Relaxed structures: P63/mmc Mg(0001) on P63/mmc Hf(0001)

1 cell of Mg(0001) on 1 of Hf(0001), with [1-210] along [11-20]; the film is strained by +1.3% and +1.3% in the plane and −0.5% along its normal. The learned potential PET-MAD placed the film on the substrate, for up to three pairs of terminations. DFT then relaxed up to 6 Å on each side of the interface, with the rest of the substrate held and the rest of the film rigid, and the same atoms of each slab alone.

The interface (Hf5Mg5), relaxed in r2SCAN+rVV10:
10
Lattice="3.1827 0 0 -1.5914 2.7563 0 0 0 36" pbc="T T F"
Hf 1.588 0.919 6.546
Hf -0.001 1.836 8.967
Hf 1.591 0.919 11.529
Hf -0.008 1.839 14.063
Hf 1.578 0.922 16.501
Mg 0.006 1.826 19.116
Mg 1.606 0.901 21.684
Mg 0.025 1.813 24.244
Mg 1.617 0.895 26.826
Mg 0.024 1.813 29.425

The slab of P63/mmc Hf(0001) alone (Hf5), relaxed in r2SCAN+rVV10:
5
Lattice="3.1827 0 0 -1.5914 2.7563 0 0 0 23.04" pbc="T T F"
Hf 1.588 0.919 6.534
Hf -0.001 1.836 8.955
Hf 1.591 0.919 11.517
Hf -0.012 1.843 14.077
Hf 1.565 0.933 16.44

The strained slab of P63/mmc Mg(0001) alone (Mg5), relaxed in r2SCAN+rVV10:
5
Lattice="3.1827 0 0 -1.5914 2.7563 0 0 0 24" pbc="T T F"
Mg 0.011 1.819 6.818
Mg 1.603 0.901 9.418
Mg 0.012 1.819 12.001
Mg 1.605 0.901 14.583
Mg 0.012 1.819 17.182
